Relaxed crystal structures

Na5FeO4 (Pmmn), relaxed in r2SCAN:
{"group": "Pmmn", "origin": 2, "cell": {"a": 7.338, "b": 7.113, "c": 5.402}, "sites": [["Fe", "2a", 0.25, 0.25, 0.2166], ["Na", "2b", 0.25, 0.75, 0.1858], ["Na", "8g", 0.5565, 0.5103, 0.258], ["O", "4e", 0.25, 0.4743, 0.4074], ["O", "4f", 0.4697, 0.25, 0.0262]]}

Na4CoO4 (P-421c), relaxed in r2SCAN:
{"group": "P-42_1c", "cell": {"a": 6.42, "c": 5.602}, "sites": [["Co", "2a", 0, 0, 0], ["Na", "8e", 0.4126, 0.201, 0.9617], ["O", "8e", 0.0791, 0.2215, 0.1779]]}

Na4CoO4 (P212121), relaxed in r2SCAN:
{"group": "P2_12_12_1", "cell": {"a": 6.698, "b": 6.293, "c": 10.866}, "sites": [["Co", "4a", 0.256, 0.0851, 0.878], ["O", "4a", 0.3106, 0.3231, 0.9661], ["O", "4a", 0.203, 0.8773, 0.9905], ["O", "4a", 0.4836, 0.0034, 0.8014], ["O", "4a", 0.0556, 0.1421, 0.7754], ["Na", "4a", 0.6271, 0.3146, 0.8708], ["Na", "4a", 0.8318, 0.9014, 0.8657], ["Na", "4a", 0.4279, 0.6655, 0.8831], ["Na", "4a", 0.0103, 0.4648, 0.9038]]}

Na3GdO3 (Pm-3m), relaxed in r2SCAN:
{"group": "Pm-3m", "cell": {"a": 4.699}, "sites": [["Gd", "1a", 0, 0, 0], ["O", "3d", 0.5, 0, 0], ["Na", "3c", 0, 0.5, 0.5]]}

Na3ScO3 (Pm-3m), relaxed in r2SCAN:
{"group": "Pm-3m", "cell": {"a": 4.457}, "sites": [["Sc", "1a", 0, 0, 0], ["O", "3d", 0.5, 0, 0], ["Na", "3c", 0, 0.5, 0.5]]}

NaScO2 (R-3m), no spin, relaxed in r2SCAN:
{"group": "R-3m", "cell": {"a": 3.156, "c": 16.188}, "sites": [["Na", "3a", 0, 0, 0], ["Sc", "3b", 0, 0, 0.5], ["O", "6c", 0, 0, 0.2349]]}

Na3GdO3 (Pm-3m), relaxed in HSE06:
{"group": "Pm-3m", "cell": {"a": 4.699}, "sites": [["Gd", "1a", 0, 0, 0], ["O", "3d", 0.5, 0, 0], ["Na", "3c", 0, 0.5, 0.5]]}

Na4CoO4 (P-421c), relaxed in r2SCANh:
{"group": "P-42_1c", "cell": {"a": 6.404, "c": 5.588}, "sites": [["Co", "2a", 0, 0, 0], ["Na", "8e", 0.413, 0.2009, 0.962], ["O", "8e", 0.0789, 0.2205, 0.1776]]}

Na3GdO3 (P-31m), relaxed in r2SCAN:
{"group": "P-31m", "cell": {"a": 6.344, "c": 5.873}, "sites": [["Gd", "2c", "1/3", "2/3", 0], ["O", "6k", 0.3738, 0, 0.2218], ["Na", "6k", 0.6993, 0, 0.3461]]}

Na3GdO3 (I4132), relaxed in r2SCAN:
{"group": "I4_132", "cell": {"a": 9.642}, "sites": [["Gd", "8a", 0.125, 0.125, 0.125], ["O", "24g", 0.125, 0.1187, 0.3687], ["Na", "24h", 0.125, 0.3587, 0.8913]]}
